Relaxed structures from a DFT study of the CsCl-type NiAl(110) / 6.9 F atoms per nm² / CsCl-type NiAl(110) junction

They can include metastable forms and reference structures, such as a clean host or a free molecule. Learned potentials proposed many of the starting structures, and made any amorphous part.

The stack (Al53F4Ni53), relaxed in r2SCAN under constraints:
110
Lattice="7.0148 0 0 2.3382 8.267 0 0 0 34" pbc="T T F"
Ni 3.507 0 6.5
Al 5.846 0.827 6.5
Ni 1.169 1.653 6.5
Al 3.507 2.48 6.5
Ni 5.846 3.307 6.5
Al 1.169 4.133 6.5
Ni 3.507 4.96 6.5
Al 5.846 5.787 6.5
Ni 8.184 6.614 6.5
Al 3.507 7.44 6.5
Ni 0 0 8.525
Al 2.338 0.827 8.525
Ni 4.676 1.653 8.525
Al 7.015 2.48 8.525
Ni 2.338 3.307 8.525
Al 4.676 4.133 8.525
Ni 7.015 4.96 8.525
Al 2.338 5.787 8.525
Ni 4.676 6.614 8.525
Al 7.015 7.44 8.525
Ni 3.514 0.008 10.54
Al 5.849 0.835 10.549
Ni 1.187 1.661 10.546
Ni 5.844 3.33 10.53
Al 1.172 4.142 10.534
Al 5.845 5.802 10.52
Al 3.515 7.449 10.521
Al 3.524 2.478 10.553
Ni 3.496 4.966 10.573
Ni 8.199 6.619 10.574
Ni 0.044 0.008 12.533
Al 7.007 2.478 12.518
Ni 2.317 3.3 12.536
Ni 6.986 4.955 12.506
Ni 4.72 6.649 12.502
Al 2.341 0.816 12.582
Ni 4.708 1.664 12.63
Al 4.666 4.141 12.571
Al 7.038 7.464 12.583
Al 2.385 5.844 12.653
Ni 1.199 1.758 14.545
Ni 5.922 3.289 14.547
Al 8.093 4.121 14.518
Ni 3.52 0.228 14.586
Al 5.982 0.722 14.608
Al 3.551 2.573 14.594
F 2.289 5.553 14.618
Al 5.576 5.849 14.575
Ni 3.625 7.572 14.625
F 7.206 6.322 15.358
F 3.426 3.879 15.886
F 8.295 4.53 16.41
Al 2.341 0.919 16.592
Ni 4.779 1.473 16.611
Al 7 2.43 16.598
Al 2.525 5.894 16.638
Ni 0.058 0.007 16.738
Al 5.038 4.362 16.737
Ni 4.658 6.763 16.751
Al 7.026 7.366 16.841
Ni 1.193 1.788 18.647
Al 3.544 2.587 18.606
Ni 6.004 5.86 18.646
Ni 3.501 0.147 18.659
Al 5.899 0.878 18.693
Ni 5.892 3.291 18.651
Al 8.148 4.285 18.681
Ni 3.614 5.088 18.723
Ni 8.394 6.692 18.714
Al 3.625 7.537 18.753
Ni 2.417 3.409 20.643
Al 7.061 7.499 20.624
Ni 0.052 0.087 20.7
Al 2.393 0.936 20.696
Ni 4.729 1.741 20.663
Al 7.081 2.572 20.706
Al 4.793 4.234 20.657
Ni 7.098 5.066 20.743
Al 2.43 5.869 20.734
Ni 4.767 6.692 20.719
Ni 3.585 0.088 22.692
Al 5.905 0.92 22.706
Ni 1.23 1.733 22.722
Al 3.574 2.571 22.694
Ni 5.917 3.402 22.727
Al 1.251 4.216 22.706
Ni 3.598 5.042 22.731
Al 5.925 5.878 22.727
Ni 8.254 6.713 22.721
Al 3.586 7.529 22.713
Ni 0.073 0.089 24.731
Al 2.411 0.916 24.731
Ni 4.749 1.742 24.731
Al 7.087 2.569 24.731
Ni 2.411 3.396 24.731
Al 4.749 4.222 24.731
Ni 7.087 5.049 24.731
Al 2.411 5.876 24.731
Ni 4.749 6.703 24.731
Al 7.087 7.529 24.731
Ni 3.58 0.089 26.756
Al 5.918 0.916 26.756
Ni 1.242 1.742 26.756
Al 3.58 2.569 26.756
Ni 5.918 3.396 26.756
Al 1.242 4.222 26.756
Ni 3.58 5.049 26.756
Al 5.918 5.876 26.756
Ni 8.257 6.703 26.756
Al 3.58 7.529 26.756

The stack (Al53F4Ni53), relaxed in r2SCAN under constraints:
110
Lattice="7.0148 0 0 2.3382 8.267 0 0 0 34" pbc="T T F"
Ni 3.507 0 6.5
Al 5.846 0.827 6.5
Ni 1.169 1.653 6.5
Al 3.507 2.48 6.5
Ni 5.846 3.307 6.5
Al 1.169 4.133 6.5
Ni 3.507 4.96 6.5
Al 5.846 5.787 6.5
Ni 8.184 6.614 6.5
Al 3.507 7.44 6.5
Ni 0 0 8.525
Al 2.338 0.827 8.525
Ni 4.676 1.653 8.525
Al 7.015 2.48 8.525
Ni 2.338 3.307 8.525
Al 4.676 4.133 8.525
Ni 7.015 4.96 8.525
Al 2.338 5.787 8.525
Ni 4.676 6.614 8.525
Al 7.015 7.44 8.525
Ni 1.188 1.66 10.545
Al 3.532 2.478 10.538
Ni 5.849 3.338 10.537
Al 1.173 4.141 10.528
Al 5.842 5.807 10.532
Al 3.517 7.451 10.541
Ni 5.856 8.261 10.545
Al 5.854 0.835 10.552
Ni 3.508 4.964 10.557
Ni 8.187 6.622 10.565
Al 2.365 0.857 12.549
Al 7.022 2.478 12.519
Ni 2.336 3.292 12.52
Ni 6.983 4.955 12.514
Ni 0.059 0.01 12.599
Ni 4.718 1.681 12.615
Al 4.671 4.152 12.578
Al 2.363 5.813 12.57
Ni 4.726 6.687 12.584
Al 7.048 7.472 12.593
Ni 5.984 3.307 14.549
Al 8.168 4.118 14.514
F 2.344 5.593 14.482
Ni 3.436 0.191 14.602
Al 5.878 0.811 14.626
Ni 1.175 1.718 14.566
Al 3.567 2.526 14.588
Al 5.737 5.787 14.593
Al 3.545 7.518 14.67
F 7.282 6.37 15.416
F 3.498 3.849 15.827
F 1.374 4.542 16.329
Ni 0.053 0.003 16.732
Al 2.344 0.975 16.652
Ni 4.759 1.446 16.678
Al 6.959 2.415 16.658
Ni 4.64 6.775 16.73
Al 5.035 4.381 16.766
Al 2.498 5.872 16.873
Al 7.039 7.377 16.926
Ni 3.453 0.14 18.684
Ni 5.873 0.843 18.748
Ni 1.176 1.794 18.68
Al 3.566 2.565 18.659
Ni 5.892 3.284 18.676
Ni 6.014 5.861 18.676
Al 8.15 4.272 18.771
Ni 3.645 5.073 18.786
Ni 8.394 6.672 18.788
Al 3.584 7.573 18.781
Al 7.08 7.554 20.614
Al 2.395 0.942 20.732
Ni 4.735 1.761 20.716
Al 7.067 2.555 20.72
Ni 2.422 3.403 20.701
Al 4.808 4.24 20.706
Ni 4.786 6.708 20.737
Ni 0.061 0.089 20.759
Ni 7.1 5.09 20.794
Al 2.451 5.871 20.784
Ni 3.603 0.099 22.722
Al 5.918 0.936 22.748
Al 3.59 2.582 22.732
Al 1.262 4.23 22.744
Ni 8.261 6.733 22.749
Al 3.6 7.542 22.744
Ni 1.238 1.748 22.751
Ni 5.934 3.419 22.759
Ni 3.612 5.056 22.777
Al 5.934 5.9 22.762
Ni 0.089 0.105 24.766
Al 2.427 0.932 24.766
Ni 4.765 1.758 24.766
Al 7.103 2.585 24.766
Ni 2.427 3.412 24.766
Al 4.765 4.239 24.766
Ni 7.103 5.065 24.766
Al 2.427 5.892 24.766
Ni 4.765 6.719 24.766
Al 7.103 7.545 24.766
Ni 3.596 0.105 26.791
Al 5.934 0.932 26.791
Ni 1.258 1.758 26.791
Al 3.596 2.585 26.791
Ni 5.934 3.412 26.791
Al 1.258 4.239 26.791
Ni 3.596 5.065 26.791
Al 5.934 5.892 26.791
Ni 8.272 6.719 26.791
Al 3.596 7.545 26.791

The stack (Al52F4Ni52), relaxed in r2SCAN under constraints:
108
Lattice="7.0148 0 0 2.3382 8.267 0 0 0 34" pbc="T T F"
Ni 3.507 0 6.5
Al 5.846 0.827 6.5
Ni 1.169 1.653 6.5
Al 3.507 2.48 6.5
Ni 5.846 3.307 6.5
Al 1.169 4.133 6.5
Ni 3.507 4.96 6.5
Al 5.846 5.787 6.5
Ni 8.184 6.614 6.5
Al 3.507 7.44 6.5
Ni 0 0 8.525
Al 2.338 0.827 8.525
Ni 4.676 1.653 8.525
Al 7.015 2.48 8.525
Ni 2.338 3.307 8.525
Al 4.676 4.133 8.525
Ni 7.015 4.96 8.525
Al 2.338 5.787 8.525
Ni 4.676 6.614 8.525
Al 7.015 7.44 8.525
Ni 1.162 1.653 10.548
Al 3.527 2.464 10.505
Ni 5.837 3.292 10.52
Al 8.158 4.146 10.529
Al 5.845 5.799 10.531
Al 3.532 7.434 10.53
Ni 3.511 0.02 10.566
Al 5.845 0.829 10.551
Ni 3.482 4.975 10.56
Ni 8.214 6.602 10.588
Ni 2.379 3.292 12.37
Al 4.667 4.161 12.52
Ni 6.965 4.952 12.479
Ni 2.356 8.216 12.467
Al 2.275 0.844 12.629
Ni 4.644 1.656 12.597
Al 7.051 2.525 12.619
Ni 4.749 6.661 12.559
Al 7.048 7.437 12.575
Al 2.364 5.777 12.803
Ni 3.597 0.205 14.539
Al 6.108 0.77 14.525
Ni 5.668 3.246 14.499
Al 3.414 2.699 14.553
F 2.354 5.38 14.619
Ni 3.628 7.744 14.557
Al 5.507 5.707 14.689
F 7.182 6.17 15.301
F 1.779 2.622 15.432
Al 2.281 0.987 16.448
Ni 4.732 1.677 16.385
Al 2.616 5.858 16.35
Al 6.954 2.712 16.474
Ni 4.771 4.253 16.537
Al 7.087 7.521 16.542
Ni 4.666 6.884 16.647
Ni 7.037 0.082 16.662
F 1.329 4.563 16.667
Al 3.584 2.731 18.355
Ni 3.541 0.223 18.48
Al 5.871 1.028 18.539
Ni 1.168 1.848 18.511
Al 1.243 4.336 18.51
Al 5.912 5.928 18.463
Ni 5.936 3.464 18.599
Ni 3.617 5.193 18.581
Ni 8.276 6.842 18.583
Al 3.564 7.643 18.625
Al 2.397 1.037 20.533
Ni 4.708 1.869 20.505
Ni 2.425 3.491 20.47
Ni 7.095 5.19 20.503
Al 7.063 7.654 20.539
Ni 7.059 0.22 20.567
Al 7.077 2.687 20.568
Al 4.75 4.333 20.567
Al 2.422 5.98 20.566
Ni 4.765 6.798 20.564
Al 1.243 4.335 22.544
Ni 3.563 0.204 22.558
Al 5.892 1.041 22.57
Ni 1.223 1.852 22.572
Al 3.564 2.685 22.554
Ni 5.914 3.519 22.594
Ni 3.58 5.163 22.603
Al 5.926 5.99 22.57
Ni 8.258 6.824 22.567
Al 3.575 7.645 22.571
Ni 0.066 0.206 24.589
Al 2.404 1.033 24.589
Ni 4.742 1.86 24.589
Al 7.081 2.686 24.589
Ni 2.404 3.513 24.589
Al 4.742 4.34 24.589
Ni 7.081 5.166 24.589
Al 2.404 5.993 24.589
Ni 4.742 6.82 24.589
Al 7.081 7.647 24.589
Ni 3.573 0.206 26.614
Al 5.912 1.033 26.614
Ni 1.235 1.86 26.614
Al 3.573 2.686 26.614
Ni 5.912 3.513 26.614
Al 1.235 4.34 26.614
Ni 3.573 5.166 26.614
Al 5.912 5.993 26.614
Ni 8.25 6.82 26.614
Al 3.573 7.647 26.614

The stack (Al51F4Ni51), relaxed in r2SCAN under constraints:
106
Lattice="7.0148 0 0 2.3382 8.267 0 0 0 34" pbc="T T F"
Ni 3.507 0 6.5
Al 5.846 0.827 6.5
Ni 1.169 1.653 6.5
Al 3.507 2.48 6.5
Ni 5.846 3.307 6.5
Al 1.169 4.133 6.5
Ni 3.507 4.96 6.5
Al 5.846 5.787 6.5
Ni 8.184 6.614 6.5
Al 3.507 7.44 6.5
Ni 0 0 8.525
Al 2.338 0.827 8.525
Ni 4.676 1.653 8.525
Al 7.015 2.48 8.525
Ni 2.338 3.307 8.525
Al 4.676 4.133 8.525
Ni 7.015 4.96 8.525
Al 2.338 5.787 8.525
Ni 4.676 6.614 8.525
Al 7.015 7.44 8.525
Ni 1.154 1.667 10.51
Al 3.518 2.487 10.516
Ni 5.86 3.305 10.537
Al 8.174 4.131 10.55
Al 3.521 7.424 10.501
Ni 5.896 8.251 10.536
Al 5.857 0.831 10.553
Ni 3.465 4.982 10.561
Al 5.826 5.796 10.55
Ni 8.173 6.602 10.617
Al 2.362 0.82 12.429
Ni 2.417 8.215 12.409
Ni 4.696 1.713 12.513
Ni 2.369 3.267 12.516
Al 4.645 4.152 12.519
Ni 6.926 4.933 12.495
Ni 4.609 6.635 12.595
Al 7.052 2.445 12.697
Al 2.238 5.733 12.718
Al 7.041 7.508 12.712
Al 3.327 2.385 14.541
Ni 5.706 3.33 14.508
Ni 1.14 3.98 14.524
Ni 3.597 5.006 14.546
F 7.09 7.257 14.555
Al 6.145 5.702 14.7
Al 3.957 7.534 14.789
F 2.817 0.667 15.058
F 0.363 0.44 15.209
Al 6.832 1.904 16.181
Al 2.045 5.42 16.402
F 5.444 0.698 16.512
Ni 2.035 3.05 16.593
Al 4.431 3.651 16.551
Ni 6.767 4.372 16.585
Ni 4.479 6.037 16.57
Al 5.544 0.353 18.288
Al 3.234 7.081 18.344
Al 3.219 2.02 18.412
Ni 0.888 1.291 18.487
Ni 3.256 4.553 18.522
Al 5.633 5.37 18.509
Ni 7.933 6.154 18.477
Ni 5.536 7.809 18.54
Ni 5.63 2.894 18.559
Al 7.933 3.712 18.573
Ni 4.434 1.212 20.373
Ni 9.075 7.843 20.394
Al 2.066 0.4 20.477
Al 6.769 2.038 20.511
Ni 2.108 2.879 20.514
Al 4.421 3.698 20.505
Ni 6.751 4.544 20.542
Al 2.068 5.378 20.5
Ni 4.376 6.182 20.486
Al 6.74 7.017 20.476
Al 5.58 0.396 22.476
Ni 0.918 1.225 22.531
Al 3.267 2.035 22.499
Ni 5.595 2.881 22.522
Al 7.928 3.701 22.525
Ni 3.24 4.528 22.511
Al 5.565 5.365 22.521
Ni 7.899 6.182 22.513
Al 3.223 7.021 22.494
Ni 5.571 7.835 22.509
Al 2.072 0.394 24.53
Ni 4.41 1.221 24.53
Al 6.748 2.048 24.53
Ni 2.072 2.874 24.53
Al 4.41 3.701 24.53
Ni 6.748 4.528 24.53
Al 2.072 5.354 24.53
Ni 4.41 6.181 24.53
Al 6.748 7.008 24.53
Ni 9.086 7.835 24.53
Al 5.579 0.394 26.555
Ni 0.902 1.221 26.555
Al 3.241 2.048 26.555
Ni 5.579 2.874 26.555
Al 7.917 3.701 26.555
Ni 3.241 4.528 26.555
Al 5.579 5.354 26.555
Ni 7.917 6.181 26.555
Al 3.241 7.008 26.555
Ni 5.579 7.835 26.555

The stack (Al53F4Ni53), relaxed in r2SCAN under constraints:
110
Lattice="7.0148 0 0 2.3382 8.267 0 0 0 34" pbc="T T F"
Ni 3.507 0 6.5
Al 5.846 0.827 6.5
Ni 1.169 1.653 6.5
Al 3.507 2.48 6.5
Ni 5.846 3.307 6.5
Al 1.169 4.133 6.5
Ni 3.507 4.96 6.5
Al 5.846 5.787 6.5
Ni 8.184 6.614 6.5
Al 3.507 7.44 6.5
Ni 0 0 8.525
Al 2.338 0.827 8.525
Ni 4.676 1.653 8.525
Al 7.015 2.48 8.525
Ni 2.338 3.307 8.525
Al 4.676 4.133 8.525
Ni 7.015 4.96 8.525
Al 2.338 5.787 8.525
Ni 4.676 6.614 8.525
Al 7.015 7.44 8.525
Ni 3.507 0.015 10.518
Al 3.506 2.483 10.546
Ni 3.507 4.961 10.531
Al 5.841 5.784 10.547
Ni 8.182 6.601 10.525
Al 5.85 0.826 10.558
Ni 1.171 1.659 10.552
Ni 5.848 3.296 10.552
Al 8.181 4.128 10.563
Al 3.509 7.441 10.552
Al 4.661 4.124 12.549
Al 2.344 5.764 12.533
Al 7.004 7.444 12.503
Al 2.333 0.835 12.566
Ni 4.652 1.664 12.598
Al 7.022 2.475 12.575
Ni 2.358 3.283 12.611
Ni 6.972 4.956 12.607
Ni 4.679 6.612 12.592
Ni 2.359 8.257 12.593
Ni 8.159 6.611 14.374
Ni 5.816 3.291 14.529
Ni 3.451 4.897 14.531
Ni 5.885 8.222 14.481
Al 5.865 0.834 14.566
Ni 1.193 1.695 14.6
Al 8.148 4.127 14.595
Al 3.556 7.475 14.626
Al 5.76 5.725 14.694
Al 3.542 2.408 14.819
F 5.919 0.682 16.562
Ni 2.49 0.922 16.664
Al 6.815 2.686 16.672
Ni 2.115 3.252 16.669
Ni 4.548 3.823 16.665
Al 2.671 5.534 16.666
F 5.876 5.983 16.671
F 8.142 6.545 16.659
F 3.399 7.254 16.685
Al 6.71 7.748 16.669
Al 3.539 2.402 18.511
Al 5.758 5.721 18.64
Ni 1.174 1.701 18.72
Al 8.147 4.135 18.741
Al 3.55 7.486 18.694
Al 5.861 0.837 18.816
Ni 5.811 3.282 18.804
Ni 3.452 4.888 18.801
Ni 5.897 8.227 18.848
Ni 8.15 6.629 18.957
Ni 2.353 3.283 20.723
Ni 6.969 4.959 20.725
Ni 4.675 6.616 20.729
Al 2.329 0.838 20.762
Ni 4.643 1.671 20.755
Al 7.02 2.478 20.765
Al 4.657 4.127 20.786
Al 2.34 5.764 20.796
Al 7 7.445 20.839
Ni 2.365 8.251 20.761
Ni 3.503 0.018 22.819
Al 5.846 0.827 22.783
Ni 1.168 1.658 22.783
Al 3.499 2.486 22.793
Ni 5.842 3.298 22.786
Al 8.176 4.129 22.772
Ni 3.501 4.962 22.805
Al 5.837 5.786 22.787
Ni 8.181 6.602 22.812
Al 3.51 7.439 22.785
Ni 7.01 -0.001 24.812
Al 2.334 0.826 24.812
Ni 4.672 1.653 24.812
Al 7.01 2.48 24.812
Ni 2.334 3.306 24.812
Al 4.672 4.133 24.812
Ni 7.01 4.96 24.812
Al 2.334 5.786 24.812
Ni 4.672 6.613 24.812
Al 7.01 7.44 24.812
Ni 3.503 -0.001 26.837
Al 5.841 0.826 26.837
Ni 1.165 1.653 26.837
Al 3.503 2.48 26.837
Ni 5.841 3.306 26.837
Al 8.179 4.133 26.837
Ni 3.503 4.96 26.837
Al 5.841 5.786 26.837
Ni 8.179 6.613 26.837
Al 3.503 7.44 26.837

The stack (Al53F4Ni53), relaxed in r2SCAN under constraints:
110
Lattice="7.0148 0 0 2.3382 8.267 0 0 0 34" pbc="T T F"
Ni 3.507 0 6.5
Al 5.846 0.827 6.5
Ni 1.169 1.653 6.5
Al 3.507 2.48 6.5
Ni 5.846 3.307 6.5
Al 1.169 4.133 6.5
Ni 3.507 4.96 6.5
Al 5.846 5.787 6.5
Ni 8.184 6.614 6.5
Al 3.507 7.44 6.5
Ni 0 0 8.525
Al 2.338 0.827 8.525
Ni 4.676 1.653 8.525
Al 7.015 2.48 8.525
Ni 2.338 3.307 8.525
Al 4.676 4.133 8.525
Ni 7.015 4.96 8.525
Al 2.338 5.787 8.525
Ni 4.676 6.614 8.525
Al 7.015 7.44 8.525
Ni 3.505 0.002 10.523
Ni 1.171 1.664 10.548
Ni 5.852 3.308 10.543
Ni 3.507 4.955 10.538
Al 5.844 5.785 10.541
Ni 8.181 6.607 10.525
Al 5.845 0.835 10.561
Al 3.517 2.482 10.553
Al 1.172 4.133 10.553
Al 3.507 7.444 10.557
Al 2.354 0.846 12.546
Al 2.338 5.791 12.536
Al 7.024 7.448 12.525
Ni 7.023 0.031 12.598
Ni 4.677 1.683 12.628
Al 7.03 2.499 12.573
Ni 2.369 3.312 12.597
Al 4.685 4.141 12.565
Ni 6.994 4.967 12.581
Ni 4.71 6.61 12.579
Ni 8.159 6.613 14.435
Ni 5.868 8.262 14.426
Ni 3.458 4.979 14.527
Al 3.513 7.435 14.524
Al 5.861 0.837 14.609
Ni 1.255 1.698 14.562
Ni 5.889 3.322 14.559
Al 8.18 4.145 14.605
Al 3.575 2.554 14.743
Al 5.784 5.738 14.722
F 3.546 7.534 16.448
F 5.923 0.869 16.514
F 5.977 8.106 16.543
F 8.258 6.723 16.617
Al 2.22 0.836 16.712
Al 6.824 2.462 16.691
Ni 2.149 3.182 16.668
Ni 4.598 4.117 16.677
Ni 6.95 4.735 16.678
Al 2.578 5.562 16.687
Al 3.57 2.54 18.607
Al 5.769 5.76 18.616
Al 8.169 4.131 18.746
Al 5.836 0.81 18.808
Ni 1.215 1.637 18.77
Ni 5.879 3.29 18.789
Ni 3.446 5.001 18.819
Ni 8.146 6.617 18.916
Al 3.489 7.432 18.911
Ni 3.477 0.011 18.95
Ni 2.348 3.292 20.742
Ni 6.994 0.015 20.85
Al 2.322 0.84 20.843
Ni 4.644 1.678 20.777
Al 7.01 2.484 20.796
Al 4.667 4.134 20.787
Ni 6.978 4.949 20.774
Al 2.319 5.774 20.834
Ni 4.696 6.593 20.837
Al 7.004 7.431 20.84
Al 5.82 0.833 22.829
Ni 1.146 1.659 22.84
Al 3.492 2.482 22.823
Ni 5.833 3.305 22.828
Al 8.174 4.126 22.811
Ni 3.5 4.954 22.839
Al 5.84 5.773 22.837
Ni 8.172 6.601 22.85
Al 3.495 7.434 22.836
Ni 5.829 8.261 22.847
Al 2.325 0.823 24.852
Ni 4.663 1.649 24.852
Al 7.001 2.476 24.852
Ni 2.325 3.303 24.852
Al 4.663 4.13 24.852
Ni 7.001 4.956 24.852
Al 2.325 5.783 24.852
Ni 4.663 6.61 24.852
Al 7.001 7.436 24.852
Ni 9.34 8.263 24.852
Al 5.832 0.823 26.877
Ni 1.156 1.649 26.877
Al 3.494 2.476 26.877
Ni 5.832 3.303 26.877
Al 8.171 4.13 26.877
Ni 3.494 4.956 26.877
Al 5.832 5.783 26.877
Ni 8.171 6.61 26.877
Al 3.494 7.436 26.877
Ni 5.832 8.263 26.877

The stack (Al52F4Ni52), relaxed in r2SCAN under constraints:
108
Lattice="7.0148 0 0 2.3382 8.267 0 0 0 34" pbc="T T F"
Ni 3.507 0 6.5
Al 5.846 0.827 6.5
Ni 1.169 1.653 6.5
Al 3.507 2.48 6.5
Ni 5.846 3.307 6.5
Al 1.169 4.133 6.5
Ni 3.507 4.96 6.5
Al 5.846 5.787 6.5
Ni 8.184 6.614 6.5
Al 3.507 7.44 6.5
Ni 0 0 8.525
Al 2.338 0.827 8.525
Ni 4.676 1.653 8.525
Al 7.015 2.48 8.525
Ni 2.338 3.307 8.525
Al 4.676 4.133 8.525
Ni 7.015 4.96 8.525
Al 2.338 5.787 8.525
Ni 4.676 6.614 8.525
Al 7.015 7.44 8.525
Al 5.863 0.817 10.527
Ni 1.189 1.646 10.523
Al 3.509 2.479 10.532
Ni 5.849 3.31 10.513
Al 1.17 4.133 10.539
Al 5.817 5.803 10.534
Al 3.507 7.428 10.545
Ni 3.523 0.003 10.556
Ni 3.47 4.963 10.567
Ni 8.177 6.609 10.61
Ni 0.051 0.012 12.497
Ni 4.714 1.657 12.483
Al 7.006 2.501 12.524
Al 4.672 4.101 12.524
Ni 6.94 4.982 12.474
Al 2.357 0.804 12.564
Ni 2.364 3.285 12.551
Ni 4.592 6.562 12.598
Al 2.263 5.74 12.709
Al 7.024 7.484 12.658
Ni 1.136 1.813 14.414
Al 3.528 2.316 14.546
Ni 5.859 3.252 14.515
Ni 8.151 4.224 14.495
Ni 3.594 4.755 14.576
Al 5.91 5.639 14.577
F 6.944 7.311 14.639
Al 3.667 7.602 14.695
F 2.102 7.172 15.452
F 3.602 0.909 15.669
Al 2.148 5.622 16.4
Al 6.525 7.677 16.445
Al 6.961 2.165 16.453
Ni 2.169 3.24 16.49
F 5.721 0.596 16.611
Al 4.608 3.809 16.57
Ni 6.889 4.689 16.602
Ni 4.64 6.219 16.591
Al 3.387 7.244 18.448
Al 5.725 0.578 18.534
Al 3.364 2.211 18.466
Ni 3.349 4.763 18.463
Ni 7.995 6.355 18.509
Ni 1.055 1.454 18.599
Ni 5.781 3.046 18.575
Al 8.075 3.884 18.56
Al 5.718 5.517 18.583
Ni 5.701 7.965 18.649
Ni 4.546 1.421 20.512
Al 4.538 3.891 20.539
Al 2.206 5.55 20.531
Ni 4.527 6.38 20.549
Ni 9.228 8.008 20.517
Al 2.204 0.592 20.584
Al 6.902 2.227 20.588
Ni 2.229 3.072 20.552
Ni 6.888 4.704 20.568
Al 6.887 7.186 20.583
Al 5.714 0.579 22.563
Ni 1.041 1.4 22.618
Al 3.385 2.234 22.574
Ni 5.719 3.063 22.588
Al 8.061 3.884 22.585
Ni 3.378 4.717 22.562
Al 5.708 5.54 22.582
Ni 8.049 6.36 22.581
Al 3.368 7.193 22.576
Ni 5.713 8.025 22.608
Al 2.204 0.574 24.602
Ni 4.542 1.401 24.602
Al 6.881 2.228 24.602
Ni 2.204 3.055 24.602
Al 4.542 3.881 24.602
Ni 6.881 4.708 24.602
Al 2.204 5.535 24.602
Ni 4.542 6.361 24.602
Al 6.881 7.188 24.602
Ni 9.219 8.015 24.602
Al 5.711 0.574 26.627
Ni 1.035 1.401 26.627
Al 3.373 2.228 26.627
Ni 5.711 3.055 26.627
Al 8.05 3.881 26.627
Ni 3.373 4.708 26.627
Al 5.711 5.535 26.627
Ni 8.05 6.361 26.627
Al 3.373 7.188 26.627
Ni 5.711 8.015 26.627

The stack (Al52F4Ni52), relaxed in r2SCAN under constraints:
108
Lattice="7.0148 0 0 2.3382 8.267 0 0 0 34" pbc="T T F"
Ni 3.507 0 6.5
Al 5.846 0.827 6.5
Ni 1.169 1.653 6.5
Al 3.507 2.48 6.5
Ni 5.846 3.307 6.5
Al 1.169 4.133 6.5
Ni 3.507 4.96 6.5
Al 5.846 5.787 6.5
Ni 8.184 6.614 6.5
Al 3.507 7.44 6.5
Ni 0 0 8.525
Al 2.338 0.827 8.525
Ni 4.676 1.653 8.525
Al 7.015 2.48 8.525
Ni 2.338 3.307 8.525
Al 4.676 4.133 8.525
Ni 7.015 4.96 8.525
Al 2.338 5.787 8.525
Ni 4.676 6.614 8.525
Al 7.015 7.44 8.525
Al 5.854 0.832 10.517
Ni 1.195 1.666 10.532
Ni 5.829 3.32 10.544
Al 5.843 5.796 10.532
Al 3.525 7.447 10.514
Ni 3.523 0.006 10.55
Al 3.513 2.482 10.553
Al 8.175 4.149 10.56
Ni 3.495 4.96 10.57
Ni 8.197 6.611 10.592
Ni 0.041 0.039 12.463
Al 7.04 2.478 12.504
Ni 4.713 6.669 12.523
Al 2.349 0.841 12.58
Ni 4.736 1.631 12.564
Ni 2.329 3.33 12.581
Al 4.639 4.129 12.584
Ni 6.905 4.937 12.57
Al 2.396 5.857 12.62
Al 7.045 7.443 12.596
F 2.014 5.833 14.442
Ni 3.587 0.143 14.528
Ni 5.968 3.216 14.475
Al 5.999 0.702 14.59
Ni 1.238 1.828 14.576
Al 3.615 2.545 14.575
Al 8.176 4.183 14.566
Al 5.524 5.828 14.596
Ni 3.61 7.712 14.557
F 4.239 5.337 15.809
F 6.69 5.961 15.986
F 1.844 4.572 16.294
Al 2.396 0.888 16.543
Ni 4.76 1.643 16.529
Al 6.975 2.573 16.603
Ni 0.092 0.11 16.708
Al 2.877 6.035 16.735
Al 7.113 7.518 16.818
Al 3.638 2.788 18.483
Ni 3.625 0.37 18.621
Ni 1.27 1.871 18.605
Al 5.969 1.044 18.655
Ni 5.993 3.506 18.652
Al 8.247 4.414 18.666
Ni 8.527 6.827 18.673
Al 3.819 7.611 18.683
Ni 6.052 6.073 18.77
Ni 3.652 5.194 18.878
Ni 0.141 0.199 20.648
Ni 4.79 1.856 20.64
Ni 2.483 3.5 20.642
Al 7.127 7.614 20.578
Al 2.468 1.046 20.662
Al 7.147 2.681 20.659
Al 4.875 4.332 20.68
Ni 7.179 5.158 20.746
Al 2.47 5.995 20.753
Ni 4.803 6.807 20.767
Ni 3.649 0.188 22.669
Al 5.975 1.023 22.675
Ni 1.302 1.853 22.684
Al 3.641 2.674 22.686
Ni 5.981 3.486 22.708
Al 1.316 4.322 22.701
Ni 3.662 5.15 22.725
Al 5.991 5.98 22.723
Ni 8.301 6.828 22.707
Al 3.638 7.649 22.71
Ni 0.139 0.199 24.718
Al 2.477 1.025 24.718
Ni 4.815 1.852 24.718
Al 7.153 2.679 24.718
Ni 2.477 3.505 24.718
Al 4.815 4.332 24.718
Ni 7.153 5.159 24.718
Al 2.477 5.986 24.718
Ni 4.815 6.812 24.718
Al 7.153 7.639 24.718
Ni 3.646 0.199 26.743
Al 5.984 1.025 26.743
Ni 1.308 1.852 26.743
Al 3.646 2.679 26.743
Ni 5.984 3.505 26.743
Al 1.308 4.332 26.743
Ni 3.646 5.159 26.743
Al 5.984 5.986 26.743
Ni 8.322 6.812 26.743
Al 3.646 7.639 26.743
